Relaxed structures: Fdd2 Ba3P4(100) on P42/mnm TiO2(100)

1 cell of Ba3P4(100) on 4 of TiO2(100), with [001] along [001]; the film is strained by +0.7% and −4.3% in the plane and +1.2% along its normal. The learned potential PET-MAD placed the film on the substrate, for up to three pairs of terminations. DFT then relaxed up to 6 Å on each side of the interface, with the rest of the substrate held and the rest of the film rigid, and the same atoms of each slab alone.

The interface (18 Ba, 64 O, 24 P and 32 Ti atoms), relaxed in r2SCAN+rVV10:
138
Lattice="-5.9148 0 0 -2.9574 -9.175 0 0 0 56" pbc="T T F"
O -5.917 -7.46 7.479
O -2.959 -7.46 7.479
O -5.917 -2.873 7.479
O -2.959 -2.873 7.479
Ti -7.397 -6.964 8.454
Ti -4.44 -6.964 8.454
Ti -4.44 -2.377 8.454
Ti -1.482 -2.377 8.454
O -5.912 -5.762 9.236
O -2.955 -5.762 9.236
O -5.912 -1.175 9.236
O -2.955 -1.175 9.236
O -7.393 -8.17 9.823
O -4.435 -8.17 9.823
O -4.435 -3.583 9.823
O -1.478 -3.583 9.823
Ti -5.925 -4.62 10.696
Ti -2.967 -4.62 10.696
Ti -5.925 -0.033 10.696
Ti -2.967 -0.033 10.696
O -7.394 -5.435 11.591
O -4.437 -5.435 11.591
O -4.437 -0.848 11.591
O -1.479 -0.848 11.591
O -5.914 -7.725 12.105
O -2.957 -7.725 12.105
O -5.914 -3.138 12.105
O -2.957 -3.138 12.105
Ti -7.393 -6.881 13.009
Ti -4.436 -6.881 13.009
Ti -4.436 -2.294 13.009
Ti -1.479 -2.294 13.009
O -5.915 -5.983 13.907
O -2.957 -5.983 13.907
O -5.915 -1.396 13.907
O -2.957 -1.396 13.907
O -7.393 -8.277 14.405
O -4.436 -8.277 14.405
O -4.436 -3.689 14.405
O -1.479 -3.689 14.405
Ti -5.915 -4.588 15.303
Ti -2.957 -4.588 15.303
Ti -2.957 0 15.303
Ti 0 0 15.303
O -7.394 -5.485 16.201
O -4.436 -5.485 16.201
O -4.436 -0.898 16.201
O -1.479 -0.898 16.201
O -5.915 -7.779 16.699
O -2.957 -7.779 16.699
O -5.915 -3.192 16.699
O -2.957 -3.192 16.699
Ti -7.393 -6.881 17.597
Ti -4.436 -6.881 17.597
Ti -4.436 -2.294 17.597
Ti -1.479 -2.294 17.597
O -5.915 -5.983 18.495
O -2.957 -5.983 18.495
O -5.915 -1.396 18.495
O -2.957 -1.396 18.495
O -7.393 -8.277 18.993
O -4.436 -8.277 18.993
O -4.436 -3.689 18.993
O -1.479 -3.689 18.993
Ti -5.915 -4.588 19.891
Ti -2.957 -4.588 19.891
Ti -2.957 0 19.891
Ti 0 0 19.891
O -4.439 -0.829 20.822
O -1.476 -0.832 20.819
O -7.39 -5.448 20.869
O -4.44 -5.448 20.87
O -5.913 -3.121 21.223
O -2.959 -3.088 21.18
O -5.913 -7.737 21.366
O -2.959 -7.747 21.359
Ti -4.428 -2.311 22.105
Ti -1.485 -2.312 22.103
Ti -7.397 -6.891 22.231
Ti -4.432 -6.888 22.233
O -5.918 -1.405 23.149
O -2.955 -1.383 23.108
O -2.957 -6.005 23.224
O -5.917 -5.938 23.333
O -4.362 -3.663 23.4
O -1.561 -3.67 23.389
O -7.371 -8.221 23.687
O -4.454 -8.214 23.693
Ti -5.923 -4.333 24.228
Ti -5.913 -0.068 24.417
Ti -2.957 -0.192 24.454
Ti -2.961 -4.76 24.595
O -4.428 -0.758 25.519
O -1.486 -0.736 25.524
O -7.319 -4.406 25.64
O -4.529 -4.424 25.635
P -2.939 -6.826 26.27
Ba -5.918 -6.136 27.147
Ba -3.061 -2.85 27.353
Ba -5.919 -0.282 27.793
P -3.018 -6.199 28.388
P -6.202 -3.389 28.871
P -2.885 -0.008 29.123
P -1.593 -4.895 29.603
P -4.165 -1.417 30.224
Ba -4.414 -4.634 31.17
Ba -7.317 -7.6 31.37
Ba -1.276 -1.48 31.367
P -4.248 -1.587 32.509
P -4.375 -7.526 32.801
P -2.897 -2.94 33.621
P -5.729 -6.171 33.917
Ba -5.835 -3.039 35.033
Ba -2.76 -6.129 35.089
Ba -2.874 -0.034 35.138
P -5.723 -6.075 36.259
P -5.856 -0.133 36.551
P -4.377 -4.717 37.372
P -1.291 -1.494 37.663
Ba -7.314 -4.624 38.787
Ba -4.237 -1.535 38.837
Ba -4.352 -7.628 38.885
P -1.291 -1.587 40.01
P -7.332 -7.526 40.302
P -5.854 -2.94 41.122
P -2.772 -6.171 41.418
Ba -2.877 -3.039 42.534
Ba -5.717 -6.129 42.59
Ba -5.772 -0.09 42.652
P -2.811 -6.121 43.698
P -2.586 -0.013 44.468
P -7.431 -4.804 44.91
P -4.17 -1.446 45.112
Ba -4.539 -4.432 45.909
Ba -7.74 -7.771 46.198
Ba -1.651 -2.177 47.129
P -4.567 -1.267 47.463
P -4.542 -3.087 48.553

The strained slab of Fdd2 Ba3P4(100) alone (18 Ba and 24 P atoms), relaxed in r2SCAN+rVV10:
42
Lattice="-5.9148 0 0 -2.9574 -9.175 0 0 0 35.84" pbc="T T F"
P -2.987 -6.355 6.923
Ba -5.973 -6.464 7.838
Ba -3.272 -3.312 7.948
Ba -5.948 -0.158 8.15
P -6.277 -3.51 8.847
P -3.037 -6.289 9.124
P -2.957 -0.166 9.303
P -7.385 -4.848 10.146
P -4.233 -1.481 10.552
Ba -4.432 -4.628 11.57
Ba -1.305 -1.678 11.563
Ba -7.3 -7.664 11.752
P -4.242 -1.561 12.85
P -4.368 -7.501 13.141
P -2.89 -2.915 13.962
P -5.723 -6.146 14.258
Ba -2.753 -6.103 15.43
Ba -5.828 -3.014 15.374
Ba -2.868 -0.009 15.478
P -5.717 -6.05 16.6
P -5.85 -0.107 16.892
P -4.371 -4.691 17.712
P -1.285 -1.468 18.004
Ba -7.308 -4.598 19.128
Ba -4.346 -7.602 19.226
Ba -4.231 -1.509 19.178
P -1.285 -1.561 20.351
P -7.326 -7.501 20.643
P -5.848 -2.915 21.463
P -2.766 -6.146 21.759
Ba -5.711 -6.103 22.931
Ba -2.871 -3.014 22.875
Ba -5.766 -0.065 22.993
P -2.805 -6.095 24.039
P -5.537 -9.162 24.809
P -7.425 -4.778 25.251
P -4.163 -1.421 25.453
Ba -4.533 -4.407 26.25
Ba -7.734 -7.746 26.539
Ba -1.645 -2.152 27.47
P -4.561 -1.242 27.804
P -4.536 -3.062 28.894
